Relaxed structures: Pnma LaGaO3(110) on P63/mmc MoSe2(0001)

1 cell of LaGaO3(110) on 6 of MoSe2(0001), with [001] along [1-100]; the film is strained by +4.4% and +4.0% in the plane and −2.6% along its normal. The learned potential PET-MAD placed the film on the substrate, for up to three pairs of terminations. DFT then relaxed up to 6 Å on each side of the interface, with the rest of the substrate held and the rest of the film rigid, and the same atoms of each slab alone.

The strained slab of Pnma LaGaO3(110) alone (18 Ga, 18 La and 54 O atoms), relaxed in r2SCAN+rVV10:
90
Lattice="0 5.733 0 -9.9299 0 0 0 0 33.6" pbc="T T F"
O -2.966 0.397 7.059
O -5.367 2.717 7.216
La -3.202 3.872 7.187
O -1.141 2.856 7.261
Ga -1.656 1.212 8.039
Ga -6.438 3.669 8.311
O -7.676 4.948 8.819
La -4.972 1.012 9.144
O -0.095 1.149 9.178
O -2.894 2.131 9.241
La -9.865 3.675 9.152
O -4.87 4.363 9.203
O -2.026 4.86 9.27
O -7.173 2.258 9.375
Ga -8.243 0.777 10.143
Ga -3.263 3.764 10.321
O -9.258 5.087 11.134
O -6.572 0.382 11.258
La -1.549 0.781 11.258
O -4.542 2.486 11.305
O -1.66 3.253 11.434
O -3.7 5.323 11.449
O -8.891 2.205 11.506
La -6.708 3.689 11.475
Ga -4.952 0.832 12.408
Ga 0 3.687 12.445
O -1.041 5.237 13.27
La -3.242 3.717 13.45
O -6.161 2.092 13.484
O -8.258 4.103 13.497
La -8.333 0.842 13.614
O -3.369 1.236 13.584
O -5.432 4.94 13.566
O -0.636 2.364 13.779
Ga -1.653 0.817 14.621
Ga -6.618 3.682 14.623
O -2.666 5.005 15.466
La -4.906 0.791 15.631
O -9.863 0.399 15.656
O -7.801 2.428 15.682
O -4.974 3.267 15.745
La -0.065 3.647 15.799
O -7.073 5.275 15.758
O -2.261 2.131 15.974
Ga -8.27 0.816 16.806
Ga -3.306 3.685 16.807
O -4.348 5.237 17.638
La -6.549 3.717 17.819
O -9.468 2.092 17.853
O -1.635 4.103 17.865
O -8.738 4.94 17.935
La -1.71 0.842 17.982
O -6.675 1.236 17.953
O -3.943 2.364 18.148
Ga -4.959 0.817 18.99
Ga -9.924 3.682 18.992
O -5.973 5.005 19.834
O -3.24 0.399 20.025
La -8.212 0.791 20
O -1.177 2.428 20.051
O -8.28 3.267 20.114
O -0.449 5.275 20.127
La -3.372 3.647 20.167
O -5.568 2.131 20.343
Ga -1.647 0.816 21.175
Ga -6.612 3.685 21.176
O -2.904 2.063 22.136
La -9.826 3.687 22.134
O -7.65 5.158 22.109
O -4.955 4.122 22.178
O -0.027 1.256 22.337
O -2.067 4.892 22.312
La -5.05 0.866 22.37
O -7.278 2.272 22.476
Ga -3.332 3.615 23.283
Ga -8.302 0.863 23.474
O -9.368 5.112 24.228
O -4.559 2.533 24.328
O -6.511 0.497 24.445
O -1.741 3.004 24.407
La -6.659 3.687 24.438
O -3.726 5.25 24.379
La -1.629 0.607 24.464
O -8.862 2.428 24.791
Ga -0.178 3.704 25.297
Ga -4.98 0.376 25.605
La -3.421 3.461 26.4
O -5.495 4.459 26.357
O -1.246 4.687 26.376
O -3.725 1.232 26.604

The interface (18 Ga, 18 La, 24 Mo, 54 O and 48 Se atoms), relaxed in r2SCAN+rVV10:
162
Lattice="0 5.733 0 -9.9299 0 0 0 0 60.48" pbc="T T F"
Se -8.27 0.955 7.602
Se -4.96 0.955 7.602
Se -1.65 0.955 7.602
Se -9.925 3.822 7.602
Se -6.615 3.822 7.602
Se -3.305 3.822 7.602
Mo -9.927 1.91 9.257
Mo -6.617 1.91 9.257
Mo -3.307 1.91 9.257
Mo -8.272 4.777 9.257
Mo -4.962 4.777 9.257
Mo -1.652 4.777 9.257
Se -8.273 0.954 10.906
Se -4.963 0.954 10.906
Se -1.653 0.954 10.906
Se -9.928 3.821 10.906
Se -6.617 3.821 10.906
Se -3.308 3.821 10.906
Se -6.62 1.911 14.191
Se -3.31 1.911 14.191
Se 0 1.911 14.191
Se -8.275 4.777 14.191
Se -4.965 4.777 14.191
Se -1.655 4.777 14.191
Mo -8.275 0.956 15.85
Mo -4.965 0.956 15.85
Mo -1.655 0.956 15.85
Mo -6.62 3.822 15.85
Mo -3.31 3.822 15.85
Mo 0 3.822 15.85
Se -6.62 1.911 17.509
Se -3.31 1.911 17.509
Se 0 1.911 17.509
Se -8.275 4.777 17.509
Se -4.965 4.777 17.509
Se -1.655 4.777 17.509
Se -8.275 0.956 20.753
Se -4.965 0.956 20.753
Se -1.655 0.956 20.753
Se -6.62 3.822 20.753
Se -3.31 3.822 20.753
Se 0 3.822 20.753
Mo -6.62 1.911 22.413
Mo -3.31 1.911 22.413
Mo 0 1.911 22.413
Mo -8.275 4.777 22.413
Mo -4.965 4.777 22.413
Mo -1.655 4.777 22.413
Se -8.275 0.956 24.072
Se -4.965 0.956 24.072
Se -1.655 0.956 24.072
Se -6.62 3.822 24.072
Se -3.31 3.822 24.072
Se 0 3.822 24.072
Se -9.926 1.956 27.33
Se -6.618 1.958 27.332
Se -3.308 1.967 27.339
Se -8.269 4.814 27.336
Se -4.966 4.83 27.345
Se -1.647 4.827 27.342
Mo -8.272 0.997 28.984
Mo -4.968 1.018 28.997
Mo -1.647 1.014 28.995
Mo -9.919 3.857 28.995
Mo -6.622 3.858 29
Mo -3.306 3.877 28.994
Se -3.306 1.963 30.645
Se -4.978 4.84 30.646
Se -1.63 4.834 30.638
Se -9.915 1.951 30.656
Se -6.632 1.951 30.657
Se -8.272 4.821 30.657
O -3.07 0.467 33.386
O -5.427 2.792 33.397
O -1.176 2.909 33.538
La -3.268 3.915 33.454
Ga -1.7 1.263 34.32
Ga -6.536 3.659 34.532
O -7.804 4.87 35.183
La -4.972 1.021 35.35
O -0.165 1.158 35.452
O -7.149 2.165 35.535
O -2.922 2.2 35.472
La -0.081 3.723 35.508
O -5.01 4.351 35.503
O -2.177 4.939 35.611
Ga -8.332 0.834 36.377
Ga -3.336 3.742 36.629
O -4.561 2.354 37.431
O -9.434 5.273 37.533
O -6.725 0.424 37.602
La -1.701 0.784 37.633
O -8.848 2.426 37.611
La -6.699 3.728 37.619
O -1.697 3.243 37.67
O -3.883 5.179 37.845
Ga -5.002 0.881 38.694
Ga -0.076 3.685 38.704
O -6.062 2.394 39.531
La -8.262 0.874 39.711
O -1.251 4.982 39.745
O -3.349 1.26 39.758
O -0.522 2.096 39.827
O -8.389 4.126 39.845
La -3.424 3.731 39.875
O -5.657 5.253 40.04
Ga -1.708 0.839 40.885
Ga -6.673 3.706 40.883
O -7.686 2.161 41.727
O -4.953 3.288 41.917
La -9.926 3.68 41.892
O -2.891 5.317 41.943
O -0.064 0.423 42.006
O -2.163 2.431 42.019
La -5.086 0.803 42.06
O -7.281 5.021 42.235
Ga -8.326 0.842 43.069
Ga -3.36 3.705 43.068
O -9.368 2.394 43.899
La -1.639 0.874 44.08
O -6.655 1.26 44.127
O -4.558 4.982 44.114
O -3.828 2.096 44.196
La -6.73 3.731 44.244
O -1.766 4.126 44.214
O -8.963 5.253 44.409
Ga -5.015 0.839 45.253
Ga -0.05 3.706 45.251
O -1.063 2.161 46.095
O -8.26 3.288 46.286
La -3.302 3.68 46.261
O -6.197 5.317 46.312
O -3.37 0.423 46.375
La -8.392 0.803 46.428
O -5.47 2.431 46.388
O -0.658 5.021 46.604
Ga -1.702 0.842 47.437
Ga -6.667 3.705 47.436
O -2.832 2.272 48.257
La -5.008 0.892 48.513
O -9.919 1.263 48.517
La -0.037 3.702 48.516
O -5.035 4.175 48.467
O -7.815 4.975 48.524
O -7.207 2.125 48.6
O -2.172 5.095 48.72
Ga -3.384 3.68 49.499
Ga -8.335 0.845 49.767
O -4.512 2.492 50.515
O -1.724 3.044 50.622
La -6.638 3.667 50.602
O -9.522 5.245 50.588
O -6.569 0.53 50.695
O -3.82 5.213 50.701
La -1.762 0.627 50.824
O -8.854 2.541 50.945
Ga -0.209 3.744 51.589
Ga -5.088 0.355 51.873
La -3.501 3.456 52.644
O -5.596 4.418 52.598
O -1.33 4.613 52.715
O -3.812 1.217 52.85

The strained slab of Pnma LaGaO3(110) alone (18 Ga, 18 La and 54 O atoms), relaxed in r2SCAN+rVV10:
90
Lattice="0 5.733 0 -9.9299 0 0 0 0 33.6" pbc="T T F"
O -2.99 0.467 7.063
O -5.41 2.84 7.141
La -3.252 3.945 7.202
O -1.169 2.96 7.281
Ga -1.682 1.3 8.03
Ga -6.529 3.682 8.278
O -7.802 4.889 8.934
La -4.98 1.046 9.085
O -0.171 1.175 9.191
O -2.933 2.214 9.184
La -0.081 3.744 9.249
O -7.148 2.186 9.279
O -5.008 4.381 9.251
O -2.196 4.944 9.353
Ga -8.336 0.851 10.118
Ga -3.342 3.751 10.368
O -4.561 2.358 11.166
O -6.73 0.437 11.342
O -9.444 5.286 11.274
La -1.712 0.792 11.365
O -8.851 2.437 11.352
O -1.703 3.246 11.405
La -6.702 3.743 11.361
O -3.89 5.182 11.596
Ga -5.01 0.889 12.434
Ga -0.086 3.693 12.443
O -6.071 2.403 13.27
La -8.271 0.882 13.451
O -3.358 1.268 13.498
O -1.261 4.99 13.485
O -0.531 2.105 13.567
La -3.433 3.74 13.614
O -8.398 4.134 13.585
O -5.666 5.262 13.78
Ga -1.717 0.848 14.624
Ga -6.682 3.715 14.622
O -7.696 2.17 15.466
La -0.005 3.689 15.632
O -0.073 0.432 15.746
O -4.963 3.297 15.657
O -2.9 5.326 15.683
La -5.095 0.812 15.799
O -2.172 2.44 15.759
O -7.29 5.029 15.975
Ga -8.335 0.85 16.808
Ga -3.37 3.714 16.807
O -9.377 2.403 17.639
La -1.648 0.882 17.819
O -6.664 1.268 17.866
O -3.838 2.105 17.936
O -4.567 4.99 17.854
La -6.739 3.74 17.983
O -1.775 4.134 17.953
O -8.973 5.262 18.149
Ga -5.024 0.848 18.993
Ga -0.059 3.715 18.991
O -1.072 2.17 19.835
O -8.269 3.297 20.026
La -3.312 3.689 20.001
O -3.38 0.432 20.114
O -5.479 2.44 20.128
O -6.207 5.326 20.052
La -8.401 0.812 20.168
O -0.667 5.029 20.343
Ga -1.712 0.85 21.177
Ga -6.676 3.714 21.176
O -2.841 2.28 21.996
O -5.044 4.184 22.207
La -5.017 0.901 22.253
O -9.929 1.272 22.257
O -7.216 2.134 22.34
La -0.046 3.711 22.256
O -7.824 4.984 22.264
O -2.181 5.104 22.46
Ga -3.393 3.689 23.239
Ga -8.344 0.854 23.507
O -4.521 2.501 24.255
La -6.647 3.676 24.342
O -9.531 5.254 24.328
O -6.578 0.538 24.435
O -1.734 3.053 24.362
O -3.829 5.222 24.441
La -1.772 0.636 24.563
O -8.863 2.55 24.685
Ga -0.219 3.753 25.329
Ga -5.097 0.364 25.613
O -5.605 4.426 26.338
La -3.51 3.464 26.384
O -1.339 4.621 26.455
O -3.821 1.225 26.59

The interface (18 Ga, 18 La, 24 Mo, 54 O and 48 Se atoms), relaxed in r2SCAN+rVV10:
162
Lattice="0 5.733 0 -9.9299 0 0 0 0 60.48" pbc="T T F"
Se -8.27 0.955 7.545
Se -4.96 0.955 7.545
Se -1.65 0.955 7.545
Se -9.925 3.822 7.545
Se -6.615 3.822 7.545
Se -3.305 3.822 7.545
Mo -9.927 1.91 9.199
Mo -6.617 1.91 9.199
Mo -3.307 1.91 9.199
Mo -8.272 4.777 9.199
Mo -4.962 4.777 9.199
Mo -1.652 4.777 9.199
Se -8.273 0.954 10.848
Se -4.963 0.954 10.848
Se -1.653 0.954 10.848
Se -9.928 3.821 10.848
Se -6.617 3.821 10.848
Se -3.308 3.821 10.848
Se -6.62 1.911 14.133
Se -3.31 1.911 14.133
Se 0 1.911 14.133
Se -8.275 4.777 14.133
Se -4.965 4.777 14.133
Se -1.655 4.777 14.133
Mo -8.275 0.956 15.792
Mo -4.965 0.956 15.792
Mo -1.655 0.956 15.792
Mo -6.62 3.822 15.792
Mo -3.31 3.822 15.792
Mo 0 3.822 15.792
Se -6.62 1.911 17.452
Se -3.31 1.911 17.452
Se 0 1.911 17.452
Se -8.275 4.777 17.452
Se -4.965 4.777 17.452
Se -1.655 4.777 17.452
Se -8.275 0.956 20.696
Se -4.965 0.956 20.696
Se -1.655 0.956 20.696
Se -6.62 3.822 20.696
Se -3.31 3.822 20.696
Se 0 3.822 20.696
Mo -6.62 1.911 22.355
Mo -3.31 1.911 22.355
Mo 0 1.911 22.355
Mo -8.275 4.777 22.355
Mo -4.965 4.777 22.355
Mo -1.655 4.777 22.355
Se -8.275 0.956 24.015
Se -4.965 0.956 24.015
Se -1.655 0.956 24.015
Se -6.62 3.822 24.015
Se -3.31 3.822 24.015
Se 0 3.822 24.015
Se -9.903 1.941 27.265
Se -6.611 1.944 27.279
Se -3.303 1.944 27.265
Se -8.25 4.807 27.278
Se -4.962 4.814 27.275
Se -1.633 4.809 27.261
Mo -8.26 0.983 28.936
Mo -4.96 0.993 28.933
Mo -1.633 0.996 28.912
Mo -9.904 3.847 28.923
Mo -6.606 3.847 28.943
Mo -3.297 3.861 28.913
Se -1.623 4.821 30.546
Se -9.918 1.945 30.592
Se -6.612 1.937 30.602
Se -3.288 1.939 30.559
Se -8.262 4.803 30.6
Se -4.952 4.818 30.589
O -5.104 2.78 33.301
La -2.925 3.671 33.356
O -2.795 0.402 33.473
O -0.59 4.376 33.653
Ga -1.16 0.277 34.388
Ga -6.153 3.487 34.588
O -2.362 2.46 35.231
La -4.353 0.878 35.316
O -9.649 1.073 35.319
O -7.423 4.634 35.326
O -4.62 4.193 35.542
O -6.641 1.928 35.565
La -9.672 3.469 35.576
O -1.986 5.194 35.903
Ga -7.864 0.612 36.387
Ga -2.948 3.637 36.637
O -3.992 2.038 37.396
O -9.057 5.124 37.539
La -6.248 3.544 37.646
O -6.339 0.23 37.706
O -8.413 2.243 37.652
O -1.259 3.129 37.663
La -1.286 0.683 37.791
O -3.573 4.87 37.988
Ga -4.599 0.676 38.725
Ga -9.556 3.542 38.731
O -5.627 2.232 39.58
La -7.827 0.712 39.761
O -2.914 1.098 39.807
O -0.817 4.82 39.795
O -0.087 1.935 39.877
La -2.989 3.569 39.924
O -7.954 3.964 39.895
O -5.222 5.091 40.09
Ga -1.273 0.677 40.934
Ga -6.238 3.545 40.932
O -7.252 2 41.776
La -9.491 3.519 41.942
O -4.519 3.127 41.967
O -2.456 5.155 41.993
O -9.559 0.261 42.056
La -4.651 0.642 42.109
O -1.728 2.27 42.069
O -6.847 4.859 42.285
Ga -7.891 0.68 43.118
Ga -2.926 3.543 43.117
O -8.934 2.232 43.949
La -1.204 0.712 44.129
O -6.221 1.098 44.176
O -3.394 1.935 44.246
O -4.123 4.82 44.164
La -6.295 3.569 44.293
O -1.331 3.964 44.263
O -8.529 5.091 44.458
Ga -4.58 0.677 45.303
Ga -9.545 3.545 45.301
O -0.628 2 46.145
O -7.825 3.127 46.336
La -2.868 3.519 46.311
O -2.936 0.261 46.424
O -5.035 2.27 46.438
O -5.763 5.155 46.361
La -7.957 0.642 46.478
O -0.223 4.859 46.653
Ga -1.268 0.68 47.487
Ga -6.232 3.543 47.486
O -2.294 2.213 48.231
La -4.589 0.676 48.447
O -9.444 1.128 48.517
La -9.541 3.551 48.582
O -4.601 3.954 48.567
O -7.37 4.845 48.577
O -6.729 1.962 48.687
O -1.851 5.039 48.825
Ga -2.909 3.436 49.581
Ga -7.945 0.75 49.842
O -3.88 1.887 50.335
La -6.124 3.623 50.64
O -1.253 2.861 50.69
O -9.161 5.152 50.659
O -6.146 0.293 50.916
La -1.521 0.448 50.933
O -8.368 2.461 50.895
O -3.477 4.599 50.996
Ga -9.656 3.591 51.634
Ga -4.73 1.106 51.859
O -5.261 2.762 52.584
O -3.103 0.941 52.773
La -2.945 3.398 52.838
O -0.798 4.275 52.912

The strained slab of Pnma LaGaO3(110) alone (18 Ga, 18 La and 54 O atoms), relaxed in r2SCAN+rVV10:
90
Lattice="0 5.733 0 -9.9299 0 0 0 0 33.6" pbc="T T F"
O -5.06 2.839 6.988
La -2.91 3.688 7.014
O -2.778 0.419 7.132
O -0.606 4.38 7.322
Ga -1.155 0.285 8.059
Ga -6.136 3.517 8.266
O -2.371 2.499 8.887
La -4.343 0.906 8.981
O -9.65 1.091 8.987
O -7.417 4.654 9.004
O -6.629 1.953 9.234
La -9.662 3.482 9.245
O -4.616 4.228 9.233
O -1.99 5.231 9.579
Ga -7.854 0.632 10.067
Ga -2.947 3.664 10.307
O -3.985 2.054 11.067
O -9.053 5.136 11.212
O -8.412 2.249 11.321
O -1.251 3.146 11.326
La -6.24 3.564 11.319
O -6.336 0.247 11.381
La -1.283 0.703 11.467
O -3.569 4.883 11.669
Ga -4.598 0.692 12.397
Ga -9.555 3.56 12.403
O -5.628 2.246 13.252
La -7.829 0.726 13.433
O -2.915 1.112 13.479
O -0.088 1.949 13.549
O -0.818 4.834 13.467
La -2.99 3.583 13.596
O -7.955 3.978 13.567
O -5.223 5.106 13.762
Ga -1.275 0.691 14.606
Ga -6.24 3.559 14.604
O -7.253 2.014 15.448
O -4.52 3.141 15.639
La -9.492 3.533 15.614
O -9.56 0.275 15.728
O -1.73 2.284 15.741
O -2.458 5.169 15.665
La -4.652 0.656 15.781
O -6.848 4.873 15.957
Ga -7.892 0.694 16.79
Ga -2.927 3.558 16.789
O -8.935 2.246 17.621
La -1.206 0.726 17.801
O -6.222 1.112 17.848
O -4.125 4.834 17.836
O -3.395 1.949 17.918
O -1.332 3.978 17.935
La -6.297 3.583 17.965
O -8.53 5.106 18.13
Ga -4.581 0.691 18.975
Ga -9.546 3.559 18.973
O -0.63 2.014 19.817
O -7.827 3.141 20.008
La -2.869 3.533 19.983
O -5.764 5.169 20.034
O -2.937 0.275 20.096
La -7.959 0.656 20.15
O -5.036 2.284 20.11
O -0.225 4.873 20.325
Ga -1.269 0.694 21.159
Ga -6.234 3.558 21.158
O -2.295 2.227 21.903
La -4.59 0.69 22.119
O -9.445 1.142 22.189
O -4.603 3.968 22.239
O -7.372 4.859 22.25
La -9.543 3.565 22.254
O -6.73 1.976 22.359
O -1.852 5.053 22.497
Ga -2.911 3.45 23.253
Ga -7.946 0.764 23.514
O -3.881 1.901 24.007
La -6.125 3.637 24.312
O -9.162 5.166 24.331
O -1.254 2.875 24.362
O -6.147 0.307 24.588
La -1.522 0.462 24.605
O -8.369 2.475 24.567
O -3.478 4.613 24.668
Ga -9.657 3.605 25.306
Ga -4.732 1.12 25.532
O -5.262 2.776 26.256
O -3.105 0.955 26.445
La -2.946 3.412 26.51
O -0.799 4.289 26.584
